Relaxed structures: amorphous Ga42Si29Zn29 oxide

A learned potential made each cell by melting and quenching, and DFT then relaxed it at 0 K.

A cell of the glass, with its volume free (Ga16O59Si12Zn11), relaxed in r2SCAN+rVV10:
98
Lattice="10.5968 0 0 0 10.5968 0 0 0 10.5968" pbc="T T T"
Zn 0.318 5.547 0.18
Si 5.541 10.522 0.185
Ga 7.778 3.962 0.275
O 2.562 8.004 0.336
O 4.986 7.245 0.545
O 8.521 2.234 0.624
O 1.893 3.886 0.838
Ga 9.137 9.058 0.842
Si 1.251 2.371 0.861
Ga 4.086 2.441 0.923
Ga 5.094 5.372 0.935
O 0.423 9.332 0.992
O 4.403 9.781 1.023
O 6.801 0.216 1.153
O 2.562 1.474 1.187
Si 3.845 8.28 1.273
O 6.804 4.925 1.498
Si 8.036 1.09 1.746
O 0.414 5.7 2.019
O 0.17 2.288 2.091
O 8.874 7.701 2.141
O 9.126 10.563 2.087
O 3.824 5.317 2.238
O 4.842 2.61 2.58
Ga 2.002 4.843 2.553
Zn 7.564 6.371 2.651
O 3.6 8.113 2.821
Zn 0.388 10.053 2.926
O 7.503 2.013 2.967
Ga 10.25 6.933 3.161
Si 0.733 2.265 3.635
O 2.008 3.293 3.641
O 5.906 6.925 3.552
Si 6.051 2.343 3.667
Ga 3.927 6.534 3.688
O 0.621 8.372 3.839
O 1.44 0.812 3.893
Zn 3.361 1.717 3.973
O 2.049 6.059 3.997
O 8.968 5.755 4.061
O 5.405 1.101 4.468
O 6.511 3.701 4.48
Zn 8.646 3.83 4.493
O 10.16 2.652 4.668
O 7.131 9.024 4.734
Si 6.229 7.713 4.944
O 9.152 0.126 5.203
O 4.147 5.555 5.318
O 9.284 8.018 5.569
O 4.841 8.269 5.551
Ga 0.645 8.166 5.679
Si 8.415 9.402 5.674
Ga 5.783 4.897 5.788
Ga 2.197 5.625 5.768
O 3.525 2.134 5.879
O 6.862 6.515 5.903
Ga 8.891 6.19 6.074
O 0.348 6.285 6.163
Zn 4.934 0.81 6.323
Zn 10.078 1.4 6.276
O 2.443 7.574 6.337
O 8.511 4.35 6.399
O 1.931 4.142 6.772
Si 3.809 8.344 6.794
O 3.519 9.967 6.949
Si 2.52 2.679 7.003
O 0.46 9.486 6.99
O 1.314 1.555 7.174
O 5.842 3.91 7.29
O 7.979 9.376 7.254
Ga 7.635 3.263 7.585
O 6.129 1.383 7.704
Ga 1.855 10.438 7.712
O 8.968 1.94 7.883
O 9.049 6.641 7.995
Zn 0.531 6.469 8.066
O 4.351 7.635 8.119
Zn 7.324 0.095 8.44
O 3.372 2.709 8.432
Zn 9.574 8.955 8.381
Ga 5.271 2.749 8.766
O 1.426 5.479 9.31
O 6.669 6.241 9.262
O 7.034 3.284 9.376
Si 8.258 6.533 9.415
Ga 5.624 7.737 9.381
O 0.41 7.993 9.372
Zn 2.684 4.198 9.501
O 5.992 9.57 9.544
O 1.948 10.164 9.492
Ga 9.506 1.554 9.626
O 8.96 10.412 9.745
O 0.534 2.184 10.038
O 8.355 7.981 10.12
O 5.031 1.393 10.287
O 8.968 5.281 10.266
Si 1.364 8.908 10.315
O 4.508 3.968 10.423

A cell of the glass, with its volume free (Ga16O60Si12Zn12), relaxed in r2SCAN+rVV10:
100
Lattice="10.7768 0 0 0 10.7768 0 0 0 10.7768" pbc="T T T"
O 9.589 1.375 0.019
O 6.908 1.015 0.067
Zn 1.906 8.489 0.156
Si 8.113 2.055 0.3
O 1.675 2.147 0.396
O 4.939 6.512 0.373
O 10.738 4.333 0.888
Si 4.991 8.013 0.959
O 1.089 10.231 0.999
O 3.493 8.45 1.448
O 7.337 5.297 1.592
Zn 1.502 3.597 1.748
O 2.711 5.211 1.723
O 8.281 2.544 1.85
Zn 9.411 5.29 1.761
Ga 10.322 8.404 1.904
O 3.467 1.506 1.998
Ga 1.654 0.821 2.077
O 6.136 8.167 2.068
O 1.173 7.555 2.234
O 9.091 7.13 2.307
Zn 6.769 3.781 2.475
Ga 7.295 6.911 2.589
O 9.743 9.988 2.605
Si 1.914 6.205 2.745
O 0.671 2.201 2.886
O 5.806 2.388 3.002
Ga 9.651 2.439 3.083
Zn 2.788 8.939 3.135
Si 4.471 1.608 3.285
O 0.872 5.197 3.469
O 7.319 10.268 3.523
O 9.305 4.245 3.602
O 4.747 0.034 3.716
O 1.942 10.501 3.733
O 2.909 6.881 3.893
Si 8.897 10.351 3.939
O 6.833 6.247 4.208
O 9.279 1.15 4.389
Si 6.003 10.079 4.433
O 3.734 2.378 4.525
Si 10.404 5.045 4.537
O 5.568 8.549 4.77
O 10.097 6.546 5.048
O 9.099 9.333 5.17
Si 6.003 7.075 5.295
O 2.651 4.71 5.392
Si 3.099 6.275 5.436
Ga 1.936 0.316 5.469
Si 2.916 3.145 5.692
O 4.68 6.244 5.71
O 6.273 0.025 5.84
O 10.712 4.067 5.77
O 1.635 2.164 5.866
Zn 10.296 1.852 6.101
O 2.27 7.216 6.419
O 0.365 0.016 6.456
O 6.828 7.173 6.689
O 3.186 10.67 6.739
Ga 10.073 6.872 6.809
Ga 9.608 9.878 6.838
O 3.799 3.148 7.091
Si 6.78 0.255 7.338
O 8.757 5.568 7.393
O 9.279 2.712 7.496
O 8.36 0.194 7.552
Zn 4.224 1.296 7.634
Ga 10.27 4.254 7.568
O 6.171 1.708 7.76
Si 7.249 6.091 7.805
O 9.715 8.324 7.864
O 6.369 4.699 7.968
O 0.482 5.995 7.968
Zn 7.545 2.963 8.19
Ga 4.541 4.34 8.315
Ga 2.205 6.905 8.279
Zn 1.913 10.497 8.262
O 6.102 9.955 8.366
O 3.763 5.944 8.602
O 2.492 8.663 8.995
Zn 4.25 9.539 9.039
O 0.374 0.374 9.139
O 0.51 3.706 9.052
O 7.302 6.877 9.231
O 3.576 0.62 9.334
Ga 9.084 7.799 9.64
Ga 0.355 2.09 9.901
O 7.847 3.363 10.127
O 4.139 3.783 10.087
Ga 0.316 5.291 10.118
Ga 6.822 10.13 10.131
O 9.428 6.075 10.241
O 1.842 6.355 10.234
O 8.51 9.48 10.249
Zn 7.552 5.288 10.443
Ga 3.51 5.503 10.648
O 5.356 9.133 10.609
Ga 10.296 10.326 10.595
Zn 3.58 1.961 10.701
O 10.608 8.411 10.766

A cell of the glass, with its volume free (Ga18O63Si12Zn12), relaxed in r2SCAN+rVV10:
105
Lattice="11.0882 0 0 0 11.0882 0 0 0 11.0882" pbc="T T T"
O 10.401 3.188 0.037
Si 0.704 4.084 0.095
O 8.798 6.414 0.108
O 3.752 1.606 0.32
Zn 0.885 11.022 0.41
Zn 7.048 0.34 0.477
O 0.288 5.556 0.678
Ga 3.855 10.984 0.791
Si 9.713 2.009 0.948
Ga 3.497 3.287 0.878
Ga 4.834 5.823 0.881
O 1.692 3.379 1.124
O 7.128 4.473 1.094
O 3.984 7.45 1.149
O 10.627 0.77 1.302
O 2.282 10.003 1.34
O 6.338 1.498 1.769
O 4.511 4.377 2.036
O 5.085 10.307 2.021
Ga 7.137 3.071 2.228
O 9.039 2.652 2.322
Ga 4.615 8.567 2.502
Zn 0.326 6.052 2.703
O 11.04 7.923 2.776
Zn 1.491 9.13 2.943
O 6.058 7.599 3.081
Ga 5.772 0.422 3.335
O 10.866 4.493 3.78
O 3.211 8.471 3.773
O 4.571 1.715 3.858
Ga 9.945 2.921 3.944
O 6.673 3.703 3.942
Zn 4.645 4.117 3.922
Zn 9.968 8.904 3.945
O 7.492 0.676 3.993
O 1.829 5.964 4.196
O 0.201 1.795 4.314
O 2.697 3.288 4.28
O 0.353 10.096 4.374
Ga 6.55 8.576 4.497
O 5.373 10.014 4.559
O 2.345 0.486 4.659
Ga 3.301 6.829 4.739
O 8.263 9.356 4.671
Si 3.264 1.839 4.769
Ga 1.281 4.327 4.873
Si 0.688 0.452 5.022
O 4.7 5.652 5.135
Si 8.016 10.917 5.244
O 8.837 3.001 5.359
Si 7.319 3.46 5.433
Zn 3.665 9.746 5.435
O 9.413 0.334 5.821
O 6.352 2.426 6.245
O 6.469 7.796 6.159
O 3.567 2.044 6.322
O 3.289 7.797 6.317
O 7.319 4.825 6.351
O 6.939 10.963 6.493
Ga 5.9 5.993 6.592
O 0.616 0.662 6.695
O 0.925 4.053 6.688
O 3.298 10.447 7.147
Si 6.537 1.219 7.311
Ga 9.729 0.962 7.492
Si 7.116 8.186 7.673
Si 3.347 7.199 7.804
O 0.71 8.983 7.808
O 8.483 9.002 7.762
Si 3.777 1.869 7.9
Ga 1.644 10.656 7.89
Zn 0.931 2.528 8.037
Zn 8.555 5.369 8.025
O 4.629 6.13 7.967
Ga 0.634 5.181 8.119
O 2.279 5.979 8.115
O 5.154 0.961 8.153
O 10.077 2.698 8.213
O 7.207 6.65 8.155
O 7.767 1.543 8.298
O 4.213 3.304 8.438
O 2.374 1.371 8.583
O 5.986 8.889 8.556
Zn 4.417 9.974 8.633
O 10.253 5.986 8.732
O 9.967 0.077 9.046
Ga 3.579 4.842 8.996
O 3.337 8.243 8.971
Si 0.549 8.849 9.4
Ga 8.815 9.808 9.404
Ga 8.697 2.701 9.479
O 1.228 4.098 9.603
O 7.888 4.385 9.666
O 1.376 10.226 9.843
O 10.133 8.65 10.069
O 1.148 7.574 10.257
Zn 6.071 8.498 10.503
Ga 10.46 6.753 10.556
O 4.486 9.834 10.588
O 7.512 9.858 10.719
O 3.779 4.818 10.781
O 6.234 6.457 10.884
Zn 2.901 8.396 10.894
O 8.433 1.727 11.048
Si 7.571 5.429 10.965

A cell of the glass, with its volume free (Ga18O63Si12Zn12), relaxed in r2SCAN+rVV10:
105
Lattice="11.0491 0 0 0 11.0491 0 0 0 11.0491" pbc="T T T"
O 3.459 3.79 0.026
O 0.355 10.439 0.024
Ga 4.449 2.326 0.232
Ga 1.674 0.795 0.457
O 4.638 6.385 0.501
O 5.784 10.156 0.488
Ga 9.621 10.633 0.461
O 3.502 0.776 0.6
O 9.629 3.523 0.596
Si 8.079 7.72 0.681
Si 0.137 3.856 0.858
O 6.833 4.881 0.862
Ga 6.744 0.566 1.034
O 9.168 6.508 1.046
O 1.237 7.459 0.962
O 8.916 9.057 0.971
Zn 3.115 7.418 1.087
O 0.81 2.353 1.168
Ga 4.157 10.149 1.338
O 5.91 2.174 1.375
Ga 8.609 4.752 1.401
Si 5.904 6.054 1.507
O 6.816 7.389 1.712
Zn 10.887 6.768 2.015
O 9.709 0.428 2.188
O 0.236 4.805 2.212
O 1.498 0.181 2.415
O 3.966 8.525 2.454
Ga 0.161 1.399 2.693
Zn 6.483 3.495 2.696
O 7.181 0.262 2.829
O 5.371 5.333 2.87
O 4.422 0.023 3.076
O 8.36 4.116 3.123
O 2.756 3.967 3.28
Si 8.653 0.009 3.41
O 11.025 7.884 3.627
Ga 2.755 11.002 3.735
Ga 1.035 4.06 3.804
O 8.869 9.527 3.797
O 10.848 2.651 3.882
Ga 3.884 5.145 3.986
Si 3.755 8.201 4.049
O 2.929 6.761 4.111
Zn 5.78 0.8 4.299
O 6.793 2.699 4.504
Ga 8.886 2.981 4.507
O 8.961 1.013 4.636
Si 10.056 8.759 4.582
O 2.602 9.279 4.553
Zn 1.104 6.849 4.878
O 5.058 8.132 4.949
O 4.214 2.241 5.128
O 0.269 5.175 5.065
O 2.129 0.625 5.317
O 10.868 9.937 5.407
O 9.261 7.661 5.497
O 4.917 5.091 5.559
Ga 5.586 3.385 5.702
O 1.79 3.227 5.84
Si 2.817 1.993 5.958
Zn 5.794 6.793 5.987
O 6.218 0.295 6.125
Ga 1.544 9.717 6.121
O 9.638 3.089 6.229
Zn 9.946 0.977 6.367
Ga 0.169 4.03 6.542
O 1.01 7.849 6.553
Si 8.509 7.856 6.911
O 7.806 9.299 6.913
O 7.353 6.723 7.121
Si 7.167 10.728 7.276
O 6.069 2.954 7.382
O 0.463 0.774 7.492
O 3.314 1.626 7.467
O 2.74 9.605 7.53
O 8.434 0.657 7.713
Zn 5.121 1.134 7.803
O 0.263 5.724 7.85
Si 0.211 7.363 7.895
O 9.701 7.813 8.024
O 0.748 3.309 8.273
Zn 2.555 0.111 8.449
Zn 3.159 7.928 8.547
O 6.185 10.695 8.579
Si 0.501 1.763 8.773
O 5.015 7.842 8.808
Si 6.273 3.376 8.94
O 2.905 5.864 8.998
Zn 6.54 6.647 8.951
Ga 1.358 4.886 9.12
O 1.048 8.005 9.141
O 5.717 4.888 9.212
O 7.81 3.247 9.348
Ga 8.541 1.608 9.352
O 5.365 2.207 9.644
O 1.787 1.305 9.695
O 10.297 1.62 9.741
Zn 5.873 9.213 9.84
Ga 4.133 5.182 10.174
O 7.458 7.758 10.231
O 0.8 4.728 10.774
Ga 1.228 8.812 10.816
O 8.166 0.538 10.865
O 3.05 9.231 11.014

A cell of the glass, with its volume free (Ga16O60Si12Zn12), relaxed in r2SCAN+rVV10:
100
Lattice="10.7908 0 0 0 10.7908 0 0 0 10.7908" pbc="T T T"
Ga 7.038 8.346 0.059
O 9.824 5.81 0.174
Si 2.103 6.51 0.434
O 9.002 3.326 0.492
O 0.403 10.771 0.486
O 0.816 7.453 0.698
Zn 1.459 1.616 0.807
Ga 0.078 4.334 0.795
O 3.486 7.228 0.787
O 9.425 8.674 0.841
O 6.444 1.435 0.955
O 1.842 5.068 1.152
O 4.49 9.797 1.162
Si 10.168 9.989 1.458
Zn 6.245 5.673 1.645
O 6.515 7.585 1.638
O 9.094 0.288 1.997
Ga 5.411 0.369 2.035
Ga 8.557 3.412 2.285
O 2.284 2.387 2.372
Zn 3.034 4.235 2.485
Zn 4.985 8.417 2.521
O 10.462 3.858 2.558
O 7.749 4.985 2.661
O 0.057 9.355 2.805
O 4.672 5.257 2.852
O 4.5 1.372 3.274
O 6.009 9.945 3.329
O 2.146 10.738 3.318
Si 2.91 1.377 3.5
Ga 9.014 0.579 3.75
O 8.341 2.299 3.753
Si 0.297 4.455 3.989
O 1.887 4.536 4.006
O 3.884 7.592 4.009
Si 0.884 10.005 4.009
Zn 8.388 6.091 4.104
O 10.431 5.911 4.201
Si 4.58 6.099 4.24
O 10.601 0.223 4.801
O 8.896 7.902 4.818
O 6.093 6.497 4.859
O 7.953 10.502 4.946
O 1.341 8.834 5.034
O 2.64 1.757 5.066
O 10.688 3.37 5.131
Ga 5.858 10.394 5.075
Ga 8.902 3.094 5.371
O 3.827 5.303 5.397
Zn 0.055 7.258 5.519
O 8.108 4.697 5.616
Ga 3.166 8.494 5.599
O 4.026 10.125 5.572
Zn 2.407 3.598 5.69
Si 8.262 9.086 5.651
O 6.671 8.762 6.052
Si 6.043 7.252 6.329
O 5.871 0.916 6.399
Ga 3.91 1.114 6.384
O 8.701 1.841 6.667
O 4.135 2.995 6.696
Zn 10.179 0.507 6.789
O 4.507 7.523 6.755
O 2.003 7.389 6.891
Ga 3.193 5.901 7.023
O 9.059 9.438 7.046
O 9.799 6.659 7.142
O 1.879 4.587 7.268
Ga 8.504 5.323 7.265
O 6.978 6.552 7.464
Ga 7.076 1.789 7.551
O 3.144 0.739 8.005
O 6.363 3.417 8.004
Si 4.778 3.641 8.017
O 4.48 5.235 8.214
Ga 9.168 8.01 8.21
O 0.071 0.888 8.475
O 9.005 4.239 8.654
Ga 1.63 7.688 8.677
Zn 1.744 4.033 9.025
Zn 5.761 6.279 9.217
O 7.821 1.49 9.274
Zn 9.731 2.234 9.34
O 3.94 2.965 9.293
O 10.709 8.127 9.275
O 5.375 0.736 9.428
Si 3.845 1.304 9.354
O 2.569 9.074 9.399
Zn 1.384 10.677 9.443
O 2.035 6.115 9.6
O 5.521 8.092 9.715
O 8.418 7.434 9.806
Si 6.787 0.735 10.312
O 0.707 3.1 10.329
Ga 8.305 4.763 10.269
O 2.876 0.879 10.541
Ga 3.998 8.746 10.545
O 7.386 10.068 10.505
O 6.589 5.195 10.57
Si 10.094 7.467 10.752
